Relaxed structures from a DFT study of an adatom of Cl on free-standing monolayer h-BN

They can include metastable forms and reference structures, such as a clean host or a free molecule. Learned potentials proposed many of the starting structures, and made any amorphous part.

A slab (B81ClN81, charge -1), relaxed in r2SCAN+rVV10:
163
Lattice="22.4948 0 0 -11.2474 19.4811 0 0 0 16" pbc="T T F"
B 7.495 -0.002 6.691
B 9.997 -0.001 6.68
B 12.499 -0.001 6.679
B 15.001 -0.002 6.69
N 4.998 1.442 6.739
N 7.498 1.442 6.701
N 9.998 1.442 6.689
N 12.498 1.442 6.688
N 14.998 1.442 6.699
N 17.497 1.442 6.737
B 6.242 2.161 6.719
B 8.745 2.163 6.697
B 11.248 2.163 6.691
B 13.75 2.163 6.696
B 16.254 2.161 6.717
N -1.249 3.611 6.742
N 1.25 3.611 6.743
N 3.748 3.607 6.741
N 6.248 3.607 6.718
N 8.748 3.607 6.702
N 11.248 3.607 6.697
N 13.748 3.607 6.7
N 16.248 3.607 6.715
N 18.748 3.607 6.739
B -2.493 4.324 6.727
B 0 4.324 6.73
B 2.493 4.324 6.728
B 4.992 4.325 6.721
B 7.494 4.327 6.708
B 9.997 4.328 6.7
B 12.499 4.328 6.699
B 15.001 4.327 6.705
B 17.503 4.325 6.718
N -2.498 5.774 6.697
N 0 5.776 6.696
N 2.499 5.774 6.699
N 4.998 5.772 6.703
N 7.498 5.772 6.702
N 9.998 5.772 6.701
N 12.498 5.772 6.7
N 14.998 5.772 6.7
N 17.498 5.772 6.7
B -3.745 6.491 6.692
B -1.248 6.491 6.689
B 1.249 6.491 6.69
B 3.746 6.491 6.695
B 6.245 6.492 6.698
B 8.746 6.493 6.7
B 11.248 6.494 6.7
B 13.749 6.493 6.698
B 16.25 6.492 6.695
N -3.748 7.938 6.678
N -1.249 7.939 6.673
N 1.25 7.939 6.674
N 3.749 7.938 6.681
N 6.248 7.937 6.689
N 8.748 7.937 6.696
N 11.248 7.937 6.698
N 13.748 7.937 6.694
N 16.247 7.937 6.686
B -4.997 8.658 6.679
B -2.498 8.658 6.671
B 0 8.658 6.669
B 2.499 8.658 6.673
B 4.998 8.658 6.681
B 7.497 8.659 6.69
B 9.998 8.66 6.697
B 12.498 8.66 6.696
B 14.998 8.659 6.688
N -4.998 10.102 6.671
N -2.499 10.102 6.663
N 0 10.103 6.66
N 2.499 10.102 6.664
N 4.999 10.102 6.673
N 7.498 10.102 6.686
N 9.998 10.102 6.696
N 12.498 10.102 6.695
N 14.997 10.102 6.683
B -6.248 10.825 6.676
B -3.748 10.823 6.665
B -1.249 10.823 6.659
B 1.25 10.823 6.659
B 3.749 10.823 6.666
B 6.248 10.825 6.678
B 8.748 10.827 6.692
B 11.248 10.828 6.7
B 13.747 10.827 6.691
N -6.247 12.266 6.673
N -3.748 12.266 6.66
N -1.249 12.266 6.655
N 1.25 12.266 6.655
N 3.749 12.266 6.661
N 6.248 12.266 6.675
N 8.748 12.267 6.694
N 11.248 12.267 6.709
N 13.748 12.267 6.693
B -7.498 12.992 6.686
B -4.999 12.989 6.666
B -2.499 12.988 6.657
B 0 12.987 6.654
B 2.5 12.988 6.657
B 4.999 12.989 6.667
B 7.499 12.992 6.687
B 9.999 12.996 6.712
B 12.497 12.996 6.711
N -7.496 14.43 6.69
N -4.997 14.43 6.666
N -2.498 14.43 6.657
N 0 14.43 6.654
N 2.499 14.43 6.657
N 4.997 14.43 6.667
N 7.497 14.43 6.69
N 9.997 14.432 6.732
N 12.498 14.432 6.731
B -8.749 15.16 6.719
B -6.249 15.155 6.681
B -3.749 15.152 6.663
B -1.25 15.152 6.657
B 1.25 15.152 6.657
B 3.75 15.152 6.663
B 6.25 15.155 6.682
B 8.75 15.16 6.719
N -8.745 16.594 6.734
N -6.245 16.593 6.689
N -3.747 16.594 6.668
N -1.249 16.594 6.661
N 1.249 16.594 6.661
N 3.748 16.594 6.668
N 6.246 16.593 6.689
N 8.745 16.594 6.735
B -7.502 17.319 6.722
B -5.001 17.316 6.683
B -2.5 17.316 6.669
B 0 17.316 6.665
B 2.501 17.316 6.668
B 5.002 17.316 6.683
B 7.503 17.319 6.722
N -7.495 18.758 6.737
N -4.997 18.758 6.694
N -2.499 18.759 6.678
N 0 18.759 6.673
N 2.499 18.759 6.677
N 4.998 18.758 6.693
N 7.496 18.758 6.737
B -6.256 19.478 6.724
B 6.257 19.478 6.723
N 2.499 1.443 6.828
N 19.996 1.443 6.827
B -1.234 2.155 6.827
B 1.235 2.155 6.827
B 3.736 2.157 6.772
B 18.759 2.157 6.771
B 11.248 15.167 6.764
N 11.248 16.596 6.821
B -9.997 17.334 6.821
B 9.998 17.334 6.821
B -8.763 19.472 6.824
B 8.764 19.472 6.823
N 0 1.456 6.889
N -9.986 18.753 6.884
N 9.987 18.753 6.885
B 0 -0.001 7.248
Cl 11.248 19.473 9.346

A slab (B81ClN81, charge -1), relaxed in r2SCAN+rVV10:
163
Lattice="22.4948 0 0 -11.2474 19.4811 0 0 0 16" pbc="T T F"
N 0 10.102 6.648
B -1.249 10.823 6.647
B 1.25 10.823 6.648
N -3.748 12.266 6.649
N -1.249 12.266 6.643
N 1.25 12.266 6.644
B -2.499 12.988 6.646
B 0 12.987 6.644
B 2.5 12.988 6.648
N -2.498 14.43 6.646
N 0 14.43 6.644
N 2.499 14.43 6.649
B -1.25 15.152 6.646
B 1.25 15.152 6.648
N -1.249 16.594 6.649
B 7.495 -0.002 6.676
B 9.997 -0.001 6.662
B 12.498 -0.001 6.664
B 15.001 -0.002 6.682
N 4.998 1.442 6.726
N 7.498 1.442 6.681
N 9.998 1.442 6.666
N 12.498 1.442 6.668
N 14.997 1.442 6.687
N 17.497 1.442 6.734
B 6.241 2.161 6.702
B 8.745 2.162 6.674
B 11.248 2.163 6.668
B 13.75 2.162 6.678
B 16.254 2.161 6.708
N -1.249 3.611 6.74
N 1.249 3.611 6.737
N 3.748 3.607 6.728
N 6.247 3.607 6.696
N 8.747 3.607 6.675
N 11.248 3.607 6.67
N 13.748 3.607 6.679
N 16.248 3.607 6.702
N 18.747 3.607 6.733
B -2.493 4.324 6.721
B 0 4.324 6.724
B 2.493 4.324 6.718
B 4.992 4.324 6.702
B 7.494 4.327 6.682
B 9.996 4.328 6.672
B 12.499 4.328 6.674
B 15.001 4.327 6.687
B 17.503 4.325 6.708
N -2.499 5.774 6.689
N 0 5.775 6.689
N 2.499 5.774 6.686
N 4.998 5.772 6.682
N 7.498 5.772 6.675
N 9.998 5.772 6.671
N 12.498 5.772 6.672
N 14.998 5.772 6.679
N 17.497 5.772 6.687
B -3.745 6.491 6.681
B -1.248 6.491 6.68
B 1.248 6.491 6.679
B 3.746 6.491 6.678
B 6.245 6.492 6.675
B 8.746 6.493 6.672
B 11.248 6.494 6.671
B 13.749 6.493 6.674
B 16.25 6.492 6.678
N -3.748 7.938 6.666
N -1.249 7.939 6.662
N 1.25 7.939 6.661
N 3.749 7.938 6.664
N 6.248 7.937 6.666
N 8.748 7.937 6.669
N 11.248 7.937 6.671
N 13.747 7.937 6.67
N 16.247 7.937 6.668
B -4.997 8.658 6.664
B -2.498 8.657 6.659
B 0 8.657 6.657
B 2.498 8.657 6.658
B 4.997 8.658 6.662
B 7.497 8.659 6.667
B 9.997 8.66 6.672
B 12.498 8.66 6.672
B 14.998 8.659 6.668
N -4.998 10.102 6.657
N -2.499 10.102 6.651
N 2.499 10.102 6.651
N 4.998 10.102 6.657
N 7.498 10.102 6.667
N 9.998 10.102 6.676
N 12.497 10.102 6.676
N 14.997 10.102 6.666
B -6.248 10.824 6.662
B -3.748 10.823 6.652
B 3.749 10.823 6.653
B 6.248 10.824 6.663
B 8.748 10.827 6.676
B 11.248 10.828 6.683
B 13.747 10.827 6.675
N -6.247 12.266 6.662
N 3.748 12.266 6.651
N 6.248 12.266 6.665
N 8.748 12.267 6.684
N 11.248 12.267 6.698
N 13.747 12.267 6.682
B -7.499 12.992 6.677
B -4.999 12.989 6.656
B 4.999 12.989 6.66
B 7.499 12.992 6.679
B 9.998 12.996 6.704
B 12.497 12.996 6.703
N -7.496 14.43 6.684
N -4.997 14.43 6.658
N 4.997 14.43 6.663
N 7.497 14.43 6.688
N 9.997 14.432 6.729
N 12.498 14.432 6.728
B -8.749 15.16 6.716
B -6.25 15.154 6.675
B -3.75 15.152 6.654
B 3.75 15.152 6.658
B 6.25 15.154 6.681
B 8.75 15.16 6.72
N -8.745 16.594 6.734
N -6.246 16.593 6.684
N -3.747 16.594 6.658
N 1.249 16.594 6.651
N 3.748 16.594 6.663
N 6.246 16.593 6.69
N 8.745 16.594 6.739
B -7.502 17.319 6.72
B -5.002 17.316 6.675
B -2.501 17.316 6.656
B 0 17.316 6.652
B 2.501 17.316 6.66
B 5.002 17.316 6.682
B 7.503 17.319 6.726
N -7.496 18.757 6.734
N -4.998 18.758 6.683
N -2.499 18.759 6.662
N 0 18.759 6.657
N 2.499 18.759 6.666
N 4.998 18.758 6.691
N 7.496 18.757 6.741
B -6.256 19.478 6.715
B 6.257 19.478 6.723
N 2.499 1.443 6.822
N 19.996 1.443 6.827
B -1.234 2.156 6.826
B 1.235 2.156 6.823
B 3.736 2.157 6.762
B 18.759 2.157 6.768
B 11.248 15.167 6.763
N 11.248 16.596 6.824
B -9.998 17.334 6.822
B 9.998 17.334 6.825
B -8.763 19.472 6.821
B 8.764 19.472 6.827
N 0 1.455 6.887
N -9.987 18.753 6.885
N 9.987 18.753 6.888
B 0.001 0 7.244
Cl 0.004 -0.001 9.357

A slab (B81ClN81, charge -2, net moment 1 μB), relaxed in r2SCAN+rVV10:
163
Lattice="22.4948 0 0 -11.2474 19.4811 0 0 0 16" pbc="T T F"
B 1.25 10.823 6.65
N -1.249 12.266 6.647
N 1.25 12.266 6.647
B 0 12.987 6.647
B 2.5 12.988 6.65
N 0 14.43 6.647
B 7.495 -0.002 6.679
B 9.997 -0.001 6.665
B 12.498 -0.001 6.665
B 15 -0.002 6.68
N 4.998 1.442 6.727
N 7.498 1.442 6.685
N 9.998 1.442 6.67
N 12.498 1.442 6.67
N 14.997 1.442 6.685
N 17.497 1.442 6.728
B 6.242 2.161 6.704
B 8.745 2.163 6.678
B 11.248 2.163 6.671
B 13.75 2.163 6.678
B 16.253 2.161 6.704
N -1.249 3.611 6.734
N 1.249 3.611 6.734
N 3.748 3.607 6.727
N 6.248 3.607 6.699
N 8.748 3.607 6.679
N 11.248 3.607 6.673
N 13.748 3.607 6.679
N 16.248 3.607 6.699
N 18.747 3.607 6.728
B -2.493 4.324 6.717
B 0 4.325 6.72
B 2.493 4.324 6.716
B 4.993 4.325 6.704
B 7.495 4.327 6.686
B 9.997 4.328 6.676
B 12.499 4.328 6.676
B 15.001 4.327 6.686
B 17.503 4.325 6.705
N -2.499 5.774 6.686
N 0 5.775 6.685
N 2.499 5.774 6.686
N 4.998 5.772 6.685
N 7.498 5.772 6.679
N 9.998 5.772 6.675
N 12.498 5.772 6.675
N 14.998 5.772 6.68
N 17.497 5.772 6.685
B -3.746 6.491 6.68
B -1.248 6.492 6.678
B 1.248 6.492 6.678
B 3.746 6.491 6.679
B 6.246 6.492 6.678
B 8.747 6.493 6.676
B 11.248 6.494 6.675
B 13.749 6.493 6.676
B 16.25 6.492 6.678
N -3.748 7.937 6.666
N -1.249 7.939 6.662
N 1.25 7.939 6.662
N 3.749 7.937 6.666
N 6.248 7.937 6.67
N 8.748 7.937 6.673
N 11.248 7.937 6.675
N 13.747 7.937 6.674
N 16.247 7.937 6.67
B -4.997 8.658 6.666
B -2.498 8.658 6.661
B 0 8.658 6.658
B 2.499 8.658 6.66
B 4.998 8.658 6.665
B 7.497 8.659 6.671
B 9.997 8.66 6.676
B 12.498 8.66 6.676
B 14.998 8.659 6.671
N -4.998 10.102 6.661
N -2.499 10.102 6.653
N 0 10.102 6.651
N 2.499 10.102 6.653
N 4.998 10.102 6.66
N 7.498 10.102 6.67
N 9.998 10.102 6.679
N 12.497 10.102 6.679
N 14.997 10.102 6.67
B -6.248 10.824 6.666
B -3.749 10.823 6.656
B -1.249 10.823 6.65
B 3.749 10.823 6.655
B 6.248 10.824 6.665
B 8.748 10.826 6.678
B 11.248 10.827 6.686
B 13.747 10.826 6.678
N -6.247 12.266 6.666
N -3.748 12.266 6.653
N 3.748 12.266 6.653
N 6.248 12.266 6.666
N 8.748 12.267 6.685
N 11.248 12.267 6.699
N 13.747 12.267 6.685
B -7.498 12.991 6.679
B -4.999 12.988 6.661
B -2.499 12.988 6.65
B 4.999 12.988 6.66
B 7.499 12.991 6.679
B 9.998 12.995 6.704
B 12.497 12.995 6.704
N -7.496 14.43 6.686
N -4.997 14.429 6.662
N -2.498 14.43 6.651
N 2.499 14.43 6.65
N 4.997 14.43 6.662
N 7.497 14.43 6.686
N 9.997 14.432 6.728
N 12.498 14.432 6.727
B -8.749 15.16 6.716
B -6.249 15.154 6.678
B -3.749 15.152 6.658
B -1.25 15.152 6.65
B 1.25 15.152 6.65
B 3.75 15.152 6.658
B 6.25 15.154 6.678
B 8.749 15.16 6.717
N -8.745 16.594 6.734
N -6.246 16.593 6.685
N -3.747 16.594 6.662
N -1.249 16.594 6.653
N 1.249 16.594 6.653
N 3.748 16.594 6.662
N 6.246 16.593 6.686
N 8.745 16.594 6.734
B -7.502 17.319 6.72
B -5.001 17.316 6.677
B -2.5 17.316 6.66
B 0 17.316 6.655
B 2.501 17.316 6.66
B 5.001 17.316 6.678
B 7.502 17.319 6.721
N -7.496 18.757 6.733
N -4.998 18.758 6.685
N -2.499 18.759 6.666
N 0 18.759 6.66
N 2.499 18.759 6.666
N 4.998 18.758 6.686
N 7.496 18.757 6.735
B -6.256 19.478 6.716
B 6.256 19.478 6.717
N 2.499 1.443 6.82
N 19.996 1.443 6.821
B -1.234 2.156 6.82
B 1.235 2.156 6.82
B 3.737 2.157 6.762
B 18.759 2.157 6.763
B 11.248 15.167 6.762
N 11.248 16.596 6.82
B -9.998 17.334 6.82
B 9.998 17.334 6.82
B -8.763 19.472 6.82
B 8.763 19.472 6.821
N 0 1.455 6.882
N -9.987 18.753 6.881
N 9.987 18.753 6.882
B 0 0 7.238
Cl 0.001 0 9.353

A slab (B81ClN81, charge +1, net moment 2 μB), relaxed in HSE06:
163
Lattice="22.4557 0 0 -11.2278 19.4472 0 0 0 16" pbc="T T F"
B 2.51 0.009 6.732
B 4.993 0.003 6.689
B 7.487 0 6.686
B 9.98 -0.001 6.688
B 12.475 0.001 6.692
B 14.971 -0.001 6.698
B 17.463 0 6.703
B 19.957 0.002 6.706
B 22.441 0.009 6.74
N -0.002 1.442 6.708
N 2.497 1.442 6.702
N 4.991 1.441 6.692
N 7.486 1.441 6.689
N 9.981 1.441 6.689
N 12.475 1.441 6.693
N 14.97 1.441 6.699
N 17.465 1.441 6.704
N 19.959 1.441 6.707
B 1.247 2.163 6.71
B 3.746 2.163 6.697
B 6.238 2.161 6.691
B 8.733 2.162 6.69
B 11.229 2.16 6.692
B 13.722 2.16 6.696
B 16.217 2.162 6.702
B 18.713 2.161 6.706
B 21.205 2.162 6.707
N -1.248 3.602 6.704
N 1.247 3.6 6.704
N 3.743 3.602 6.696
N 6.238 3.602 6.693
N 8.733 3.602 6.691
N 11.228 3.601 6.692
N 13.723 3.601 6.696
N 16.218 3.601 6.701
N 18.712 3.602 6.705
B -2.496 4.324 6.704
B 0 4.321 6.704
B 2.494 4.321 6.701
B 4.991 4.324 6.695
B 7.487 4.321 6.692
B 9.979 4.321 6.692
B 12.475 4.323 6.693
B 14.971 4.321 6.697
B 17.464 4.321 6.702
N -2.495 5.763 6.701
N 0 5.762 6.702
N 2.495 5.762 6.699
N 4.99 5.763 6.695
N 7.485 5.762 6.693
N 9.98 5.762 6.691
N 12.475 5.762 6.692
N 14.97 5.762 6.695
N 17.465 5.762 6.699
B -3.742 6.482 6.698
B -1.249 6.482 6.7
B 1.247 6.484 6.699
B 3.744 6.482 6.697
B 6.237 6.482 6.694
B 8.733 6.484 6.692
B 11.229 6.482 6.691
B 13.722 6.482 6.692
B 16.218 6.484 6.695
N -3.743 7.923 6.693
N -1.248 7.923 6.695
N 1.247 7.923 6.696
N 3.743 7.923 6.694
N 6.238 7.923 6.693
N 8.733 7.923 6.691
N 11.228 7.923 6.689
N 13.723 7.923 6.689
N 16.218 7.923 6.691
B -4.991 8.643 6.69
B -2.495 8.644 6.692
B 0.001 8.643 6.693
B 2.494 8.643 6.694
B 4.99 8.645 6.693
B 7.486 8.643 6.692
B 9.979 8.642 6.69
B 12.475 8.644 6.688
B 14.971 8.642 6.688
N -4.99 10.084 6.685
N -2.495 10.084 6.687
N 0 10.084 6.689
N 2.495 10.084 6.69
N 4.99 10.084 6.691
N 7.485 10.084 6.691
N 9.98 10.083 6.689
N 12.475 10.083 6.686
N 14.971 10.083 6.685
B -6.238 10.805 6.684
B -3.742 10.803 6.684
B -1.249 10.803 6.686
B 1.247 10.805 6.688
B 3.744 10.804 6.69
B 6.237 10.803 6.692
B 8.733 10.805 6.69
B 11.229 10.803 6.688
B 13.722 10.803 6.685
N -6.238 12.244 6.68
N -3.743 12.245 6.681
N -1.248 12.245 6.683
N 1.247 12.245 6.686
N 3.743 12.245 6.689
N 6.238 12.245 6.692
N 8.733 12.244 6.691
N 11.228 12.244 6.687
N 13.723 12.244 6.683
B -7.484 12.963 6.681
B -4.991 12.964 6.68
B -2.495 12.966 6.681
B 0.001 12.964 6.684
B 2.494 12.964 6.688
B 4.99 12.966 6.692
B 7.486 12.964 6.693
B 9.979 12.963 6.69
B 12.475 12.964 6.686
N -7.485 14.404 6.679
N -4.99 14.405 6.679
N -2.495 14.405 6.68
N 0 14.405 6.683
N 2.495 14.405 6.688
N 4.99 14.405 6.693
N 7.485 14.405 6.695
N 9.98 14.404 6.691
N 12.475 14.404 6.686
B -6.238 15.126 6.681
B -3.742 15.125 6.68
B -1.249 15.125 6.682
B 1.247 15.127 6.686
B 3.744 15.125 6.692
B 6.237 15.125 6.696
B 8.733 15.126 6.696
B 11.228 15.122 6.692
B 13.723 15.122 6.685
N -8.732 16.564 6.69
N -6.239 16.567 6.682
N -3.743 16.566 6.681
N -1.248 16.566 6.683
N 1.247 16.566 6.687
N 3.743 16.566 6.694
N 6.238 16.566 6.699
N 8.734 16.567 6.7
N 11.228 16.564 6.698
B -7.484 17.286 6.692
B -4.991 17.286 6.683
B -2.495 17.288 6.683
B 0.001 17.286 6.686
B 2.494 17.286 6.692
B 4.99 17.288 6.698
B 7.486 17.286 6.701
B 9.979 17.286 6.707
B 12.476 17.269 6.73
N -7.483 18.728 6.692
N -4.989 18.727 6.683
N -2.495 18.727 6.685
N 0 18.727 6.688
N 2.495 18.727 6.694
N 4.99 18.727 6.7
N 7.484 18.727 6.702
N 9.978 18.728 6.707
N -9.98 18.727 6.763
Cl -9.964 18.714 9.321

A slab (B81ClN81, net moment 1 μB), relaxed in HSE06:
163
Lattice="22.4557 0 0 -11.2278 19.4472 0 0 0 16" pbc="T T F"
B 7.479 0.005 0.046
B 9.973 0.005 0.043
B 12.468 0.004 0.041
B 14.962 0.005 0.04
B 17.457 0.005 0.042
N 7.478 1.445 0.045
N 9.973 1.445 0.042
N 12.468 1.445 0.041
N 14.963 1.445 0.04
N 17.457 1.445 0.042
N 19.952 1.446 0.05
B 6.232 2.166 0.047
B 8.726 2.166 0.043
B 11.221 2.165 0.042
B 13.715 2.165 0.041
B 16.21 2.166 0.041
B 18.704 2.166 0.045
N -1.256 3.607 0.045
N 3.736 3.607 0.047
N 6.231 3.606 0.044
N 8.726 3.606 0.042
N 11.22 3.606 0.042
N 13.715 3.606 0.041
N 16.21 3.606 0.041
N 18.705 3.606 0.042
B -0.008 4.326 0.048
B 2.488 4.326 0.048
B 4.984 4.327 0.044
B 7.479 4.327 0.042
B 9.973 4.326 0.042
B 12.468 4.326 0.042
B 14.963 4.326 0.041
B 17.457 4.326 0.041
B 19.952 4.327 0.043
N -2.503 5.767 0.041
N -0.008 5.766 0.043
N 2.488 5.766 0.043
N 4.983 5.767 0.041
N 7.478 5.767 0.041
N 9.973 5.767 0.041
N 12.468 5.766 0.042
N 14.963 5.767 0.041
N 17.458 5.767 0.041
B -1.255 6.487 0.042
B 1.24 6.487 0.043
B 3.735 6.487 0.041
B 6.231 6.487 0.04
B 8.726 6.487 0.041
B 11.22 6.487 0.041
B 13.715 6.487 0.042
B 16.21 6.487 0.041
B 18.705 6.487 0.041
N -3.75 7.927 0.041
N -1.255 7.927 0.041
N 1.24 7.927 0.041
N 3.735 7.927 0.04
N 6.23 7.927 0.039
N 8.725 7.927 0.04
N 11.22 7.927 0.041
N 13.715 7.927 0.042
N 16.21 7.927 0.041
B -2.503 8.648 0.041
B -0.008 8.648 0.041
B 2.488 8.647 0.04
B 4.983 8.648 0.039
B 7.478 8.648 0.04
B 9.973 8.647 0.041
B 12.468 8.647 0.042
B 14.963 8.647 0.042
B 17.458 8.648 0.042
N -4.998 10.088 0.042
N -2.503 10.088 0.041
N -0.008 10.088 0.041
N 2.488 10.088 0.04
N 4.983 10.088 0.039
N 7.478 10.088 0.039
N 9.973 10.088 0.04
N 12.468 10.088 0.042
N 14.963 10.088 0.042
B -3.75 10.808 0.042
B -1.255 10.808 0.041
B 1.24 10.808 0.04
B 3.735 10.808 0.039
B 6.23 10.808 0.039
B 8.725 10.808 0.04
B 11.22 10.807 0.042
B 13.715 10.807 0.043
B 16.211 10.808 0.043
N -6.245 12.248 0.044
N -3.75 12.249 0.043
N -1.255 12.249 0.042
N 1.24 12.249 0.04
N 3.735 12.249 0.039
N 6.23 12.249 0.04
N 8.725 12.248 0.041
N 11.22 12.248 0.044
N 13.715 12.248 0.045
B -4.998 12.969 0.045
B -2.503 12.969 0.043
B -0.008 12.969 0.042
B 2.488 12.969 0.04
B 4.983 12.969 0.04
B 7.478 12.969 0.041
B 9.972 12.968 0.044
B 12.468 12.967 0.047
B 14.963 12.968 0.046
N -7.493 14.409 0.049
N -4.998 14.41 0.046
N -2.503 14.41 0.044
N -0.008 14.41 0.042
N 2.488 14.41 0.04
N 4.983 14.41 0.04
N 7.478 14.41 0.043
N 9.972 14.408 0.047
B -3.75 15.13 0.046
B -1.255 15.13 0.043
B 1.24 15.13 0.041
B 3.735 15.13 0.04
B 6.23 15.13 0.042
B 8.725 15.13 0.048
N -3.751 16.571 0.046
N -1.255 16.571 0.043
N 1.24 16.57 0.041
N 3.735 16.571 0.04
N 6.231 16.571 0.043
B -2.502 17.291 0.044
B -0.007 17.291 0.042
B 2.487 17.291 0.041
B 4.982 17.291 0.041
B 7.477 17.291 0.048
N -4.997 18.732 0.049
N -2.502 18.731 0.044
N -0.007 18.731 0.042
N 2.487 18.731 0.04
N 4.982 18.731 0.04
N 7.477 18.732 0.045
B 2.506 0.015 0.109
B 4.987 0.006 0.057
B 19.949 0.006 0.054
B 22.43 0.015 0.108
N -0.01 1.446 0.066
N 2.49 1.446 0.067
N 4.984 1.446 0.053
B 1.24 2.166 0.067
B 3.738 2.168 0.056
B 21.197 2.168 0.054
N 1.24 3.604 0.053
N 12.468 14.408 0.053
B -6.245 15.129 0.051
B 11.22 15.126 0.056
B 13.716 15.126 0.057
N -8.74 16.568 0.068
N -6.246 16.571 0.055
N 8.726 16.571 0.053
N 11.22 16.568 0.067
B -7.492 17.29 0.069
B -4.997 17.291 0.051
B 9.972 17.29 0.067
B 12.468 17.27 0.109
N -9.988 18.731 0.146
N -7.491 18.732 0.068
N 9.971 18.732 0.066
Cl -9.995 18.736 2.686

A slab (B81ClN81, net moment 1 μB), relaxed in HSE06:
163
Lattice="22.4557 0 0 -11.2278 19.4472 0 0 0 16" pbc="T T F"
N 9.981 1.441 6.644
B 8.733 2.161 6.649
B 11.228 2.161 6.644
N 8.733 3.602 6.645
N 11.228 3.601 6.636
B 9.981 4.322 6.637
B 12.475 4.322 6.64
N 9.98 5.762 6.636
N 12.475 5.762 6.633
B 11.228 6.482 6.633
B 13.723 6.482 6.641
N 11.228 7.923 6.637
N 13.723 7.923 6.638
B 12.475 8.643 6.639
B 14.97 8.643 6.647
N 12.475 10.083 6.647
N 14.97 10.083 6.648
B 4.994 0.002 6.702
B 7.486 0 6.664
B 9.981 0 6.653
B 12.475 0 6.669
B 14.97 0 6.705
B 17.464 0.001 6.741
N 4.991 1.441 6.702
N 7.486 1.441 6.661
N 12.475 1.44 6.657
N 14.97 1.441 6.694
N 17.465 1.441 6.735
B 3.746 2.163 6.726
B 6.239 2.162 6.681
B 13.723 2.161 6.668
B 16.217 2.161 6.709
B 18.711 2.162 6.747
N 3.743 3.602 6.721
N 6.238 3.602 6.68
N 13.723 3.601 6.656
N 16.218 3.602 6.696
N 18.712 3.602 6.735
B -2.496 4.323 6.741
B 2.496 4.322 6.738
B 4.991 4.322 6.701
B 7.486 4.322 6.662
B 14.97 4.322 6.669
B 17.465 4.322 6.709
N -2.496 5.762 6.727
N 0 5.762 6.741
N 2.495 5.762 6.732
N 4.99 5.762 6.702
N 7.485 5.762 6.664
N 14.97 5.762 6.657
N 17.465 5.762 6.695
B -3.743 6.483 6.706
B -1.248 6.482 6.73
B 1.247 6.482 6.735
B 3.743 6.482 6.718
B 6.238 6.483 6.685
B 8.733 6.483 6.651
B 16.218 6.482 6.67
N -3.743 7.923 6.692
N -1.248 7.923 6.718
N 1.247 7.923 6.727
N 3.743 7.923 6.717
N 6.238 7.923 6.691
N 8.733 7.923 6.658
N 16.218 7.923 6.66
B -4.99 8.643 6.672
B -2.495 8.643 6.7
B 0 8.643 6.719
B 2.495 8.643 6.722
B 4.99 8.643 6.707
B 7.485 8.643 6.679
B 9.98 8.643 6.651
N -4.99 10.084 6.664
N -2.495 10.084 6.689
N 0 10.084 6.71
N 2.495 10.084 6.718
N 4.99 10.084 6.712
N 7.485 10.084 6.69
N 9.98 10.083 6.664
B -6.238 10.803 6.656
B -3.743 10.804 6.674
B -1.248 10.804 6.696
B 1.247 10.804 6.713
B 3.743 10.804 6.717
B 6.238 10.804 6.707
B 8.733 10.804 6.685
B 11.228 10.803 6.662
B 13.723 10.803 6.651
N -6.238 12.244 6.659
N -3.743 12.245 6.668
N -1.248 12.245 6.687
N 1.247 12.245 6.707
N 3.743 12.245 6.719
N 6.238 12.245 6.718
N 8.733 12.244 6.701
N 11.228 12.244 6.679
N 13.723 12.244 6.663
B -7.485 12.963 6.666
B -4.99 12.965 6.664
B -2.495 12.965 6.675
B 0 12.965 6.694
B 2.495 12.965 6.713
B 4.99 12.965 6.723
B 7.485 12.965 6.718
B 9.98 12.963 6.7
B 12.475 12.963 6.681
N -7.485 14.404 6.679
N -4.991 14.406 6.668
N -2.495 14.405 6.67
N 0 14.405 6.686
N 2.495 14.405 6.71
N 4.99 14.406 6.728
N 7.486 14.406 6.733
N 9.98 14.404 6.72
N 12.475 14.404 6.701
B -8.732 15.121 6.702
B -6.238 15.125 6.679
B -3.743 15.126 6.668
B -1.248 15.126 6.674
B 1.247 15.126 6.695
B 3.743 15.126 6.72
B 6.238 15.126 6.736
B 8.733 15.125 6.738
B 11.227 15.121 6.724
N -8.733 16.564 6.725
N -6.239 16.567 6.69
N -3.743 16.566 6.666
N -1.248 16.566 6.666
N 1.247 16.566 6.687
N 3.743 16.566 6.718
N 6.238 16.566 6.743
N 11.228 16.563 6.75
B -7.484 17.286 6.718
B -4.99 17.287 6.678
B -2.495 17.287 6.662
B 0 17.286 6.671
B 2.495 17.286 6.699
B 4.99 17.287 6.731
N -7.483 18.728 6.725
N -4.989 18.727 6.677
N -2.495 18.727 6.656
N 0 18.727 6.661
N 2.495 18.727 6.69
N 4.99 18.727 6.728
B 2.514 0.01 6.783
B 19.957 0.001 6.767
B 22.438 0.01 6.809
N -0.002 1.442 6.775
N 2.497 1.442 6.751
N 19.959 1.441 6.765
B -1.251 2.163 6.767
B 1.248 2.162 6.767
N -1.249 3.602 6.755
N 1.248 3.6 6.755
B -0.001 4.322 6.753
N 8.734 16.567 6.755
B 7.485 17.287 6.754
B 9.98 17.286 6.766
B 12.476 17.265 6.782
N -9.979 18.726 6.828
N 7.484 18.727 6.756
N 9.978 18.728 6.774
Cl -9.961 18.715 9.367
